Relaxed structures from a DFT study of a vacancy of W beside an adatom of H in free-standing monolayer 2H-WS2

They can include metastable forms and reference structures, such as a clean host or a free molecule. Learned potentials proposed many of the starting structures, and made any amorphous part.

A slab (HS72W35, charge +1, net moment 2 μB), relaxed in r2SCAN+rVV10:
108
Lattice="19.0199 0 0 -9.5099 16.4717 0 0 0 19" pbc="T T F"
S 3.147 1.816 7.344
S 6.345 1.832 7.34
S -1.587 4.603 7.337
S 1.596 4.645 7.319
S 4.761 4.577 7.339
S 7.929 4.575 7.349
S -3.175 7.327 7.342
S 0.001 7.344 7.338
S 3.179 7.339 7.346
S 12.675 7.316 7.348
S -4.755 10.062 7.344
S -1.581 10.071 7.344
S -6.33 12.801 7.348
S -3.155 12.802 7.342
S -4.701 15.531 7.324
S -1.568 15.554 7.348
S 9.517 1.829 7.355
S 12.687 1.82 7.372
S 15.884 1.789 7.404
S 0.032 1.915 7.352
S 11.097 4.57 7.354
S 14.264 4.557 7.356
S 6.345 7.324 7.354
S 9.508 7.32 7.354
S 1.591 10.076 7.354
S 4.757 10.07 7.368
S 7.921 10.071 7.374
S 11.082 10.069 7.36
S 0.01 12.812 7.355
S 3.174 12.812 7.382
S 6.334 12.811 7.415
S 9.49 12.843 7.405
S 4.745 15.543 7.41
S -7.874 15.554 7.385
S 1.589 15.554 7.37
S 8.037 15.629 7.721
W 6.355 0.003 8.905
W 9.509 0.002 8.922
W 4.748 2.739 8.896
W 7.925 2.744 8.911
W 11.096 2.744 8.925
W 14.272 2.736 8.936
W -1.566 2.8 8.923
W 1.564 2.831 8.875
W -3.176 5.5 8.908
W 0.003 5.519 8.901
W 3.183 5.505 8.903
W 6.341 5.488 8.911
W 9.511 5.488 8.915
W 12.681 5.488 8.915
W -1.587 8.243 8.906
W 1.586 8.245 8.911
W 4.758 8.234 8.921
W 7.926 8.231 8.925
W 11.096 8.232 8.916
W 14.262 8.234 8.908
W -6.336 10.971 8.913
W -3.167 10.976 8.908
W -0.001 10.981 8.916
W 3.166 10.976 8.934
W 9.507 10.981 8.941
W -7.894 13.708 8.933
W -4.734 13.717 8.907
W -1.579 13.722 8.913
W 1.579 13.723 8.935
W -6.286 16.408 8.887
W 12.66 0.003 8.951
W 6.333 10.959 8.951
W 4.735 13.713 8.974
W 7.885 13.683 9.018
W 6.284 16.43 9.006
S 3.13 1.812 10.423
S 0.014 1.865 10.394
S -7.901 15.566 10.399
S 6.331 1.833 10.468
S 9.503 1.834 10.484
S 12.673 1.842 10.503
S 15.879 1.849 10.5
S -1.58 4.622 10.476
S 1.588 4.617 10.47
S 4.754 4.565 10.467
S 7.924 4.572 10.475
S 11.095 4.579 10.481
S 14.267 4.581 10.481
S -3.172 7.328 10.472
S -0.002 7.336 10.472
S 3.17 7.323 10.477
S 6.341 7.309 10.483
S 9.515 7.313 10.482
S 12.682 7.318 10.477
S 4.741 10.043 10.501
S 7.93 10.045 10.503
S -4.75 10.06 10.475
S -1.588 10.065 10.475
S 1.575 10.061 10.486
S 11.104 10.055 10.485
S -6.306 12.796 10.483
S -3.16 12.802 10.475
S -0.01 12.804 10.487
S 3.14 12.792 10.514
S 6.295 12.752 10.547
S 9.541 12.802 10.517
S -4.721 15.539 10.476
S 4.684 15.541 10.547
S -1.585 15.554 10.478
S 1.559 15.554 10.501
S 7.86 15.512 10.657
H 7.092 15.069 11.681

A slab (HS72W35, charge +1, net moment 4 μB), relaxed in r2SCAN+rVV10:
108
Lattice="19.0199 0 0 -9.5099 16.4717 0 0 0 19" pbc="T T F"
S -1.594 4.619 7.344
S 1.592 4.625 7.336
S -6.31 12.783 7.349
S -4.712 15.536 7.341
S 3.179 1.832 7.359
S 6.352 1.834 7.358
S 9.516 1.83 7.365
S 12.679 1.825 7.378
S 15.865 1.801 7.401
S 0.007 1.881 7.449
S 4.766 4.583 7.357
S 7.93 4.577 7.362
S 11.095 4.573 7.367
S 14.259 4.567 7.369
S -3.177 7.327 7.36
S -0.001 7.339 7.357
S 3.175 7.334 7.358
S 6.344 7.324 7.364
S 9.509 7.32 7.367
S 12.676 7.317 7.362
S -4.753 10.057 7.361
S -1.584 10.067 7.359
S 1.584 10.07 7.365
S 4.75 10.062 7.374
S 7.921 10.066 7.379
S 11.086 10.063 7.371
S -3.156 12.801 7.36
S 0.003 12.808 7.366
S 3.162 12.806 7.383
S 6.313 12.792 7.401
S 9.493 12.834 7.403
S 4.725 15.54 7.401
S -1.572 15.554 7.36
S 1.58 15.553 7.374
S -7.893 15.543 7.468
S 7.989 15.594 7.681
W 6.358 -0.001 8.922
W 9.507 0.001 8.931
W 4.763 2.749 8.92
W 7.931 2.747 8.926
W 11.093 2.745 8.935
W 14.263 2.741 8.943
W -1.6 2.83 8.926
W 1.623 2.828 8.912
W 0 5.512 8.919
W 3.18 5.507 8.919
W 6.345 5.493 8.925
W 9.51 5.489 8.928
W 12.678 5.491 8.929
W 15.84 5.502 8.927
W -1.589 8.242 8.924
W 1.587 8.242 8.925
W 4.755 8.231 8.93
W 7.925 8.232 8.934
W 11.095 8.231 8.93
W 14.26 8.232 8.927
W -3.167 10.974 8.925
W -0.003 10.979 8.929
W 3.161 10.973 8.94
W 9.506 10.977 8.944
W 12.686 10.965 8.93
W -7.864 13.668 8.932
W -4.738 13.715 8.923
W -1.579 13.724 8.927
W 1.574 13.721 8.941
W -6.251 16.463 8.918
W 12.652 0.001 8.953
W 6.327 10.955 8.952
W 4.728 13.709 8.968
W 7.858 13.669 8.993
W 6.259 16.436 8.99
S 0.006 1.815 10.314
S -7.929 15.564 10.332
S 3.17 1.831 10.477
S 6.347 1.833 10.486
S 9.506 1.833 10.495
S 12.669 1.84 10.509
S 15.863 1.843 10.503
S -1.584 4.622 10.501
S 1.591 4.615 10.495
S 4.761 4.58 10.485
S 7.927 4.575 10.49
S 11.092 4.578 10.494
S 14.26 4.581 10.495
S -3.174 7.328 10.491
S -0.001 7.334 10.488
S 3.169 7.323 10.492
S 6.341 7.314 10.495
S 9.512 7.315 10.494
S 12.678 7.318 10.494
S 4.738 10.042 10.507
S 7.927 10.048 10.509
S -4.749 10.057 10.492
S -1.587 10.064 10.492
S 1.575 10.06 10.497
S 11.098 10.055 10.497
S -6.3 12.787 10.506
S -3.159 12.803 10.49
S -0.01 12.804 10.498
S 3.138 12.792 10.516
S 6.287 12.751 10.543
S 9.528 12.808 10.508
S -4.717 15.541 10.499
S 4.678 15.539 10.542
S -1.583 15.554 10.493
S 1.557 15.552 10.507
S 7.853 15.512 10.603
H 7.124 15.092 11.664

A slab (HS72W35, charge +1), relaxed in HSE06:
108
Lattice="18.9535 0 0 -9.4768 16.4142 0 0 0 19" pbc="T T F"
S 3.125 1.804 7.756
S 6.319 1.821 7.771
S 9.482 1.824 7.792
S 12.648 1.816 7.819
S 0.001 1.947 7.762
S 14.213 4.541 7.797
S -1.592 4.597 7.784
S 1.586 4.636 7.762
S 4.737 4.562 7.771
S 7.897 4.559 7.784
S 11.055 4.553 7.793
S -3.162 7.306 7.781
S 0.002 7.325 7.777
S 3.167 7.318 7.785
S 6.321 7.3 7.792
S 9.471 7.297 7.792
S 12.628 7.291 7.786
S -4.731 10.022 7.781
S -1.568 10.037 7.784
S 1.59 10.044 7.797
S 4.742 10.039 7.814
S 7.897 10.045 7.818
S 11.039 10.038 7.796
S -6.29 12.736 7.784
S -3.131 12.753 7.777
S 0.017 12.769 7.798
S 3.169 12.772 7.834
S -7.788 15.438 7.759
S -4.668 15.469 7.761
S -1.555 15.497 7.785
S 1.589 15.501 7.814
S 15.836 1.769 7.87
S 6.303 12.772 7.865
S 9.45 12.83 7.868
S 4.736 15.487 7.865
S 8.02 15.574 8.178
W 6.339 -0.001 9.335
W 4.719 2.724 9.315
W 7.891 2.734 9.341
W 1.532 2.8 9.282
W -0.002 5.51 9.335
W 3.169 5.49 9.336
W 6.313 5.466 9.341
W 9.474 5.469 9.347
W 12.634 5.469 9.349
W 15.78 5.49 9.344
W -1.579 8.218 9.342
W 1.581 8.218 9.348
W 11.054 8.206 9.349
W 14.213 8.206 9.341
W -3.149 10.937 9.342
W 12.645 10.92 9.344
W -4.706 13.656 9.335
W -1.568 13.674 9.348
W -6.286 16.34 9.282
W 9.477 0.003 9.357
W 12.619 0.004 9.394
W 11.053 2.736 9.36
W 14.226 2.732 9.379
W -1.543 2.805 9.375
W 4.742 8.206 9.357
W 7.896 8.204 9.359
W 0.004 10.945 9.355
W 3.156 10.939 9.376
W 6.313 10.926 9.393
W 9.479 10.953 9.378
W -7.819 13.676 9.372
W 1.575 13.678 9.377
W 4.723 13.669 9.426
W 7.829 13.645 9.468
W 6.254 16.371 9.468
S 3.097 1.788 10.82
S 6.296 1.826 10.889
S 9.463 1.831 10.912
S 12.626 1.842 10.935
S 15.82 1.839 10.946
S -0.016 1.91 10.876
S 4.729 4.539 10.889
S -1.586 4.631 10.909
S 1.581 4.589 10.883
S 7.89 4.555 10.901
S 11.051 4.565 10.91
S 14.213 4.572 10.916
S -3.163 7.31 10.902
S -0.001 7.314 10.906
S 3.159 7.296 10.907
S 6.317 7.279 10.912
S 9.479 7.288 10.91
S 12.635 7.294 10.905
S -4.727 10.02 10.902
S -1.579 10.031 10.908
S 1.571 10.025 10.922
S 4.726 10.004 10.936
S 7.909 10.013 10.935
S 11.066 10.023 10.915
S -6.26 12.725 10.908
S -3.143 12.756 10.906
S -0.009 12.761 10.922
S 9.503 12.782 10.944
S -7.831 15.447 10.874
S -4.711 15.488 10.882
S -1.579 15.501 10.907
S 1.55 15.504 10.936
S 3.126 12.747 10.954
S 6.263 12.697 11
S 4.65 15.489 11
H 8.786 16.016 10.96
S 7.637 15.352 11.244

A slab (HS72W35, charge +1, net moment 2 μB), relaxed in HSE06:
108
Lattice="18.9535 0 0 -9.4768 16.4142 0 0 0 19" pbc="T T F"
S 3.134 1.806 7.35
S 6.32 1.825 7.347
S 0.036 1.942 7.342
S -1.582 4.596 7.347
S 1.593 4.644 7.331
S 4.741 4.563 7.348
S 0.001 7.327 7.346
S -4.695 15.474 7.329
S 9.484 1.822 7.362
S 12.647 1.813 7.382
S 15.84 1.779 7.422
S 14.216 4.539 7.363
S 7.9 4.557 7.357
S 11.059 4.551 7.363
S -3.164 7.306 7.35
S 3.167 7.318 7.356
S 6.321 7.295 7.363
S 9.475 7.29 7.363
S 12.632 7.287 7.357
S -4.74 10.027 7.354
S -1.577 10.04 7.353
S 1.584 10.044 7.363
S 4.739 10.035 7.375
S 7.892 10.028 7.382
S 11.047 10.025 7.371
S -6.31 12.749 7.355
S -3.149 12.758 7.353
S 0.008 12.77 7.363
S 3.163 12.768 7.39
S 6.314 12.766 7.42
S 9.452 12.779 7.412
S -7.886 15.494 7.437
S -1.566 15.5 7.355
S 1.583 15.5 7.379
S 4.722 15.486 7.415
S 7.996 15.578 7.711
W 6.327 0.001 8.906
W 9.474 0.002 8.925
W 4.728 2.732 8.898
W 7.896 2.732 8.914
W 11.058 2.732 8.928
W 14.227 2.726 8.94
W -1.543 2.805 8.937
W 1.547 2.825 8.866
W -3.167 5.486 8.91
W 0.002 5.512 8.905
W 3.172 5.492 8.911
W 6.316 5.466 8.915
W 9.478 5.465 8.919
W 12.639 5.465 8.919
W -1.582 8.22 8.911
W 1.58 8.221 8.917
W 4.741 8.207 8.926
W 7.898 8.196 8.929
W 11.057 8.196 8.921
W 14.211 8.207 8.913
W -3.159 10.939 8.914
W -0.002 10.947 8.921
W 3.155 10.938 8.938
W 9.475 10.93 8.945
W 12.641 10.93 8.921
W -7.872 13.632 8.937
W -4.725 13.669 8.912
W -1.576 13.676 8.917
W 1.572 13.675 8.938
W -6.255 16.357 8.897
W 12.618 0.002 8.956
W 6.309 10.92 8.952
W 7.867 13.62 9.023
W 4.72 13.665 8.976
W 6.26 16.358 9.001
S 3.112 1.808 10.419
S -0.001 1.896 10.418
S -7.9 15.529 10.362
S 6.305 1.825 10.464
S 9.469 1.827 10.482
S 12.632 1.836 10.501
S 15.831 1.834 10.495
S 4.736 4.548 10.468
S -1.579 4.624 10.476
S 1.581 4.604 10.466
S 7.895 4.553 10.474
S 11.057 4.56 10.48
S 14.22 4.564 10.48
S -3.162 7.307 10.471
S -0.003 7.319 10.474
S 3.158 7.303 10.478
S 6.317 7.28 10.483
S 9.48 7.282 10.482
S 12.639 7.288 10.477
S -4.733 10.023 10.477
S -1.583 10.033 10.476
S 1.569 10.03 10.486
S 4.724 10.009 10.5
S 7.898 10.003 10.501
S 11.067 10.011 10.486
S 3.13 12.748 10.512
S 6.274 12.704 10.545
S 9.505 12.736 10.522
S -6.287 12.75 10.49
S -3.152 12.759 10.474
S -0.012 12.763 10.487
S -4.706 15.484 10.479
S -1.583 15.502 10.475
S 1.552 15.5 10.499
S 4.668 15.483 10.548
S 7.834 15.446 10.646
H 7.074 15.002 11.671

A slab (HS72W35, charge +1), relaxed in HSE06:
108
Lattice="18.9535 0 0 -9.4768 16.4142 0 0 0 19" pbc="T T F"
S 3.126 1.804 7.312
S 6.32 1.818 7.338
S -0.004 1.963 7.3
S -1.595 4.597 7.349
S 1.585 4.641 7.322
S 4.736 4.562 7.337
S -3.163 7.306 7.349
S 0.001 7.327 7.344
S -3.131 12.752 7.346
S -7.786 15.436 7.313
S -4.666 15.465 7.326
S 9.481 1.822 7.363
S 12.645 1.815 7.39
S 15.83 1.771 7.436
S 14.211 4.542 7.365
S 7.896 4.558 7.353
S 11.053 4.552 7.363
S 3.167 7.32 7.354
S 6.319 7.299 7.363
S 9.469 7.295 7.363
S 12.627 7.29 7.356
S -4.732 10.022 7.35
S -1.568 10.038 7.353
S 1.591 10.046 7.368
S 4.743 10.04 7.386
S 7.896 10.042 7.392
S 11.039 10.035 7.367
S -6.295 12.736 7.353
S 0.019 12.769 7.369
S 3.172 12.773 7.405
S 6.31 12.771 7.439
S 9.45 12.823 7.442
S -1.555 15.496 7.356
S 1.59 15.501 7.386
S 4.739 15.491 7.437
S 8.033 15.578 7.755
W 1.528 2.797 8.833
W -6.29 16.338 8.836
W 9.477 0.002 8.928
W 4.716 2.722 8.878
W 7.888 2.732 8.91
W 11.051 2.735 8.93
W 14.222 2.735 8.948
W -1.542 2.801 8.937
W -0.004 5.51 8.898
W 3.167 5.488 8.901
W 6.311 5.464 8.909
W 9.472 5.468 8.917
W 12.632 5.469 8.919
W 15.779 5.49 8.912
W -1.579 8.218 8.911
W 1.581 8.218 8.917
W 4.74 8.205 8.928
W 7.895 8.201 8.931
W 11.053 8.204 8.92
W 14.213 8.205 8.91
W -3.149 10.937 8.912
W 0.005 10.945 8.925
W 3.158 10.939 8.948
W 12.644 10.919 8.914
W -7.822 13.676 8.948
W -4.707 13.655 8.902
W -1.569 13.673 8.918
W 1.576 13.678 8.948
W -3.14 16.412 8.903
W 12.618 0.004 8.966
W 6.313 10.924 8.968
W 9.48 10.947 8.952
W 7.836 13.642 9.042
W 4.726 13.671 8.997
W 6.257 16.378 9.039
S 3.09 1.785 10.376
S -0.017 1.876 10.406
S 1.577 4.581 10.442
S -7.858 15.456 10.415
S -4.721 15.489 10.446
S 6.29 1.824 10.455
S 9.46 1.83 10.482
S 12.623 1.844 10.506
S 15.815 1.848 10.514
S 4.725 4.535 10.454
S -1.584 4.626 10.473
S 7.887 4.553 10.47
S 11.049 4.564 10.48
S 14.212 4.574 10.485
S -3.162 7.309 10.471
S -0.002 7.311 10.473
S 3.156 7.293 10.476
S 6.315 7.275 10.482
S 9.478 7.285 10.481
S 12.635 7.293 10.474
S -4.727 10.019 10.472
S -1.579 10.03 10.477
S 1.571 10.024 10.492
S 4.724 10.003 10.509
S 7.908 10.008 10.508
S 11.069 10.018 10.487
S -6.259 12.725 10.477
S 3.129 12.749 10.525
S -3.145 12.756 10.475
S -0.009 12.761 10.492
S 9.507 12.769 10.52
S -1.582 15.5 10.477
S 1.55 15.503 10.508
S 6.268 12.701 10.569
S 4.658 15.492 10.567
S 7.809 15.451 10.695
H 7.027 15.001 11.7

A slab (HS72W35, net moment 1 μB), relaxed in HSE06:
108
Lattice="18.9535 0 0 -9.4768 16.4142 0 0 0 19" pbc="T T F"
S 0.002 1.998 7.314
S 1.587 4.651 7.346
S 3.106 1.79 7.36
S 6.31 1.817 7.363
S 9.479 1.821 7.381
S 12.647 1.814 7.401
S 15.839 1.781 7.439
S 14.213 4.542 7.382
S -1.593 4.615 7.364
S 4.732 4.554 7.364
S 7.893 4.554 7.374
S 11.054 4.551 7.381
S -3.164 7.314 7.368
S 0.002 7.336 7.362
S 3.168 7.322 7.373
S 6.319 7.295 7.383
S 9.471 7.291 7.383
S 12.63 7.289 7.376
S -4.733 10.026 7.372
S -1.57 10.043 7.372
S 1.591 10.049 7.383
S 4.746 10.04 7.398
S 7.895 10.035 7.407
S 11.044 10.03 7.391
S -6.303 12.741 7.386
S -3.137 12.754 7.369
S 0.017 12.77 7.384
S 3.173 12.772 7.413
S 6.327 12.775 7.448
S 9.464 12.796 7.448
S -7.818 15.447 7.374
S -4.682 15.466 7.357
S -1.559 15.496 7.375
S 1.59 15.501 7.399
S 4.737 15.489 7.439
S 8.04 15.599 7.764
W 9.478 0 8.944
W 4.71 2.717 8.908
W 7.886 2.729 8.93
W 11.054 2.733 8.946
W -1.546 2.818 8.946
W 1.521 2.817 8.866
W -3.173 5.498 8.929
W -0.002 5.522 8.918
W 3.167 5.495 8.923
W 6.309 5.461 8.93
W 9.472 5.464 8.936
W 12.635 5.467 8.936
W -4.74 8.208 8.931
W -1.579 8.224 8.929
W 1.583 8.225 8.935
W 4.741 8.209 8.944
W 7.896 8.197 8.949
W 11.054 8.198 8.94
W -6.305 10.92 8.939
W -3.15 10.939 8.932
W 0.005 10.948 8.941
W -4.707 13.657 8.931
W -1.568 13.673 8.936
W -6.303 16.315 8.893
W -3.142 16.41 8.925
W 12.623 0.004 8.975
W 14.225 2.73 8.958
W 3.161 10.942 8.959
W 6.314 10.926 8.977
W 9.477 10.936 8.97
W -7.856 13.654 8.973
W 1.58 13.677 8.959
W 4.728 13.67 9
W 6.275 16.364 9.025
W 7.875 13.636 9.054
S 3.076 1.787 10.411
S -0.018 1.921 10.436
S 6.289 1.821 10.478
S 9.463 1.827 10.497
S 12.631 1.839 10.518
S 15.834 1.844 10.51
S 4.723 4.535 10.477
S 7.887 4.55 10.489
S -1.585 4.636 10.488
S 1.577 4.601 10.469
S 11.052 4.56 10.496
S 14.216 4.567 10.498
S -3.161 7.313 10.49
S -0.001 7.322 10.492
S 3.158 7.302 10.495
S 6.314 7.276 10.499
S 9.477 7.281 10.499
S 12.637 7.289 10.493
S -4.726 10.02 10.495
S -1.577 10.035 10.495
S 1.575 10.032 10.506
S 4.728 10.01 10.521
S 7.901 10.004 10.523
S 11.069 10.011 10.506
S -6.268 12.729 10.502
S 9.517 12.743 10.549
S -3.141 12.755 10.496
S -0.004 12.764 10.506
S 3.137 12.752 10.534
S -7.831 15.453 10.476
S -4.708 15.484 10.481
S -1.578 15.499 10.494
S 1.557 15.503 10.519
S 6.281 12.711 10.571
S 4.676 15.49 10.568
S 7.845 15.46 10.679
H 7.062 15.015 11.686

A slab (HS72W35, net moment 1 μB), relaxed in HSE06:
108
Lattice="18.9535 0 0 -9.4768 16.4142 0 0 0 19" pbc="T T F"
S 9.476 1.826 7.825
S 12.645 1.824 7.808
S 15.852 1.797 7.813
S 4.743 4.548 7.838
S -1.575 4.619 7.815
S 1.592 4.577 7.841
S 7.903 4.557 7.827
S 11.063 4.56 7.819
S 14.227 4.556 7.812
S -3.162 7.312 7.823
S -0.001 7.314 7.819
S 3.159 7.298 7.818
S 6.325 7.292 7.82
S 9.486 7.298 7.824
S 12.638 7.298 7.826
S -4.74 10.039 7.843
S -1.59 10.04 7.829
S 1.563 10.029 7.816
S 4.723 10.014 7.809
S 7.914 10.038 7.821
S 11.061 10.046 7.841
S 3.12 12.746 7.802
S 6.27 12.722 7.8
S -0.022 12.765 7.826
S 7.744 15.415 7.758
S -1.592 15.503 7.841
S 1.55 15.497 7.814
S 4.656 15.466 7.788
S 3.137 1.796 7.901
S 6.314 1.82 7.852
S 0.006 1.889 7.863
S -6.297 12.771 7.879
S -3.169 12.774 7.858
S 9.495 12.831 7.872
S -4.749 15.503 7.892
S -8.035 15.569 8.193
W 6.272 16.325 9.316
W 6.335 0.004 9.421
W 9.474 0.001 9.386
W 4.744 2.739 9.418
W 7.906 2.739 9.392
W 11.068 2.734 9.374
W 14.244 2.721 9.357
W -1.503 2.795 9.357
W 1.583 2.782 9.435
W -3.164 5.487 9.377
W 0.003 5.506 9.386
W 3.172 5.492 9.388
W 6.327 5.474 9.385
W 9.485 5.472 9.38
W 12.646 5.466 9.376
W -4.738 8.208 9.389
W -1.58 8.218 9.385
W 1.579 8.215 9.379
W 4.738 8.204 9.374
W 7.902 8.21 9.377
W 11.059 8.209 9.388
W -3.157 10.942 9.404
W -0.007 10.943 9.385
W 3.144 10.933 9.37
W 6.301 10.917 9.367
W 12.639 10.93 9.416
W 9.479 10.96 9.394
W -4.723 13.673 9.445
W -1.578 13.679 9.403
W 1.562 13.672 9.375
W 4.694 13.65 9.357
W 7.805 13.666 9.372
W 3.132 16.409 9.365
W 3.212 -0.001 9.503
W -7.825 13.672 9.46
S 9.495 1.829 10.942
S 12.661 1.821 10.922
S 15.861 1.768 10.865
S 14.228 4.537 10.927
S -1.581 4.598 10.937
S 7.91 4.568 10.943
S 11.068 4.556 10.933
S -3.159 7.299 10.943
S 0.002 7.317 10.946
S 3.164 7.312 10.942
S 6.324 7.301 10.936
S 9.478 7.294 10.938
S 12.638 7.284 10.942
S 1.576 10.032 10.939
S 4.725 10.021 10.931
S 7.893 10.034 10.935
S 6.256 12.724 10.924
S 0.003 12.762 10.949
S 3.136 12.752 10.932
S 9.441 12.805 10.94
S 7.802 15.431 10.89
S 1.573 15.498 10.936
S 4.697 15.476 10.91
H -8.819 16.047 10.94
S 6.341 1.838 10.968
S 0.012 1.932 10.965
S 3.165 1.863 11
S 1.591 4.624 10.958
S 4.751 4.58 10.954
S -4.729 10.013 10.962
S -1.574 10.029 10.953
S 11.043 10.025 10.958
S -6.275 12.716 11.011
S -3.133 12.753 10.978
S -4.662 15.495 11.021
S -1.555 15.503 10.964
S -7.673 15.386 11.242

A slab (HS72W35, net moment 3 μB), relaxed in HSE06:
108
Lattice="18.9535 0 0 -9.4768 16.4142 0 0 0 19" pbc="T T F"
S 0.046 1.9 7.347
S 1.596 4.615 7.342
S -4.717 15.492 7.349
S 3.172 1.83 7.35
S 6.331 1.826 7.361
S 9.487 1.822 7.372
S 12.652 1.81 7.39
S 15.845 1.763 7.425
S 14.223 4.535 7.37
S -1.573 4.582 7.353
S 4.749 4.571 7.359
S 7.906 4.56 7.367
S 11.064 4.551 7.371
S -3.162 7.301 7.359
S 0.001 7.317 7.354
S 3.164 7.312 7.363
S 6.323 7.299 7.373
S 9.478 7.294 7.372
S 12.635 7.289 7.365
S -4.745 10.033 7.363
S -1.583 10.038 7.362
S 1.577 10.038 7.372
S 4.731 10.029 7.384
S 7.891 10.034 7.392
S 11.045 10.035 7.379
S -6.321 12.769 7.366
S -3.158 12.765 7.363
S -0.002 12.768 7.373
S 3.15 12.761 7.398
S 6.295 12.753 7.421
S 9.45 12.795 7.426
S -7.907 15.53 7.432
S -1.574 15.501 7.366
S 1.575 15.497 7.387
S 4.709 15.475 7.42
S 7.961 15.543 7.705
W 3.203 0.003 8.908
W 6.324 0 8.92
W 9.47 0 8.934
W 4.746 2.743 8.912
W 7.905 2.736 8.924
W 11.064 2.731 8.935
W 14.236 2.722 8.944
W -1.511 2.777 8.929
W 1.595 2.789 8.886
W -3.16 5.477 8.917
W 0.005 5.5 8.91
W 3.17 5.491 8.918
W 6.324 5.472 8.924
W 9.483 5.468 8.927
W 12.645 5.464 8.925
W -4.74 8.208 8.92
W -1.581 8.215 8.917
W 1.577 8.214 8.924
W 4.736 8.204 8.933
W 7.9 8.202 8.937
W 11.059 8.202 8.928
W -6.318 10.942 8.928
W -3.162 10.942 8.921
W -0.009 10.943 8.929
W 3.146 10.933 8.946
W -7.875 13.67 8.946
W -4.735 13.677 8.922
W -1.583 13.678 8.927
W 1.564 13.672 8.947
W 6.299 10.916 8.961
W 9.473 10.939 8.953
W 7.838 13.61 9.028
W 4.707 13.655 8.983
W 6.249 16.346 9.004
W 3.134 16.41 8.962
S 0.017 1.829 10.39
S -7.924 15.543 10.389
S 3.153 1.83 10.453
S 6.319 1.827 10.476
S 9.476 1.827 10.49
S 12.64 1.833 10.505
S 15.844 1.82 10.491
S -1.568 4.598 10.476
S 1.585 4.587 10.472
S 4.742 4.561 10.477
S 7.902 4.558 10.483
S 11.064 4.56 10.486
S 14.228 4.558 10.485
S -3.159 7.3 10.476
S -0.004 7.308 10.479
S 3.154 7.298 10.486
S 6.319 7.286 10.489
S 9.484 7.287 10.488
S 12.642 7.289 10.482
S -4.738 10.028 10.482
S -1.589 10.03 10.482
S 1.561 10.023 10.493
S 4.716 10.003 10.508
S 7.898 10.01 10.508
S 11.065 10.02 10.492
S 3.118 12.742 10.52
S -6.298 12.765 10.494
S -3.161 12.764 10.482
S -0.02 12.76 10.494
S 9.504 12.754 10.523
S -4.729 15.5 10.483
S -1.589 15.502 10.487
S 1.546 15.497 10.507
S 6.256 12.695 10.557
S 7.816 15.432 10.648
S 4.657 15.476 10.552
H 7.037 14.988 11.658

A slab (HS72W35, charge -1), relaxed in r2SCAN+rVV10:
108
Lattice="19.0199 0 0 -9.5099 16.4717 0 0 0 19" pbc="T T F"
S 9.512 1.831 7.837
S 12.695 1.83 7.824
S 15.911 1.802 7.838
S -1.573 4.61 7.835
S 7.932 4.575 7.839
S 11.105 4.575 7.831
S 14.281 4.57 7.826
S -3.167 7.331 7.835
S 0.002 7.329 7.835
S 3.167 7.316 7.833
S 6.347 7.319 7.834
S 9.519 7.325 7.835
S 12.685 7.324 7.836
S 4.736 10.044 7.822
S -1.593 10.071 7.839
S 1.569 10.059 7.829
S 7.941 10.076 7.831
S 11.101 10.084 7.847
S -0.021 12.809 7.836
S 3.128 12.789 7.813
S 6.28 12.757 7.806
S 4.681 15.525 7.806
S 7.757 15.453 7.755
S 1.557 15.551 7.825
S 0.014 1.838 7.915
S 3.169 1.815 7.897
S 6.34 1.827 7.864
S 1.599 4.572 7.866
S 4.76 4.57 7.855
S -4.751 10.072 7.85
S -6.31 12.813 7.877
S -3.177 12.82 7.865
S 9.525 12.883 7.874
S -4.78 15.568 7.907
S -1.6 15.557 7.85
S -8.064 15.618 8.198
W 6.3 16.399 9.341
W 6.355 0 9.435
W 9.506 -0.001 9.401
W 7.937 2.749 9.408
W 11.109 2.743 9.391
W 14.298 2.733 9.38
W -1.494 2.785 9.404
W 4.766 2.752 9.436
W -3.17 5.502 9.394
W 0.003 5.515 9.409
W 3.18 5.508 9.412
W 6.352 5.495 9.403
W 9.521 5.492 9.396
W 12.694 5.485 9.392
W -4.75 8.235 9.402
W -1.582 8.243 9.4
W 1.584 8.239 9.398
W 4.751 8.23 9.393
W 7.931 8.243 9.394
W 11.101 8.242 9.401
W -6.333 10.97 9.425
W -3.165 10.981 9.416
W -0.007 10.979 9.4
W 3.152 10.97 9.387
W 6.32 10.953 9.382
W 9.514 11.005 9.403
W -1.584 13.728 9.416
W 1.567 13.718 9.39
W 4.708 13.694 9.371
W 7.817 13.719 9.373
W 3.143 16.465 9.382
W 3.206 0.044 9.518
W 1.613 2.751 9.456
W -7.833 13.732 9.455
W -4.74 13.72 9.454
S 12.705 1.826 10.944
S 15.904 1.771 10.905
S 6.277 12.768 10.94
S 9.475 12.873 10.937
S 4.715 15.529 10.928
S 7.82 15.47 10.917
H -8.904 16.046 10.916
S 6.368 1.842 10.987
S 9.53 1.834 10.961
S 0.001 1.902 10.988
S 3.2 1.879 11.038
S -1.586 4.613 10.968
S 1.596 4.616 10.982
S 4.772 4.599 10.977
S 7.941 4.584 10.964
S 11.109 4.572 10.953
S 14.28 4.557 10.951
S -3.167 7.323 10.962
S 0.003 7.338 10.969
S 3.172 7.334 10.967
S 6.348 7.33 10.958
S 9.515 7.323 10.957
S 12.685 7.313 10.959
S -4.744 10.049 10.976
S -1.58 10.063 10.971
S 1.58 10.065 10.96
S 4.74 10.054 10.952
S 7.926 10.076 10.952
S 11.083 10.068 10.972
S -6.295 12.764 11.024
S -3.145 12.8 10.993
S 0.002 12.805 10.967
S 3.145 12.796 10.951
S -4.696 15.556 11.03
S -1.565 15.557 10.982
S 1.577 15.55 10.956
S -7.724 15.459 11.245
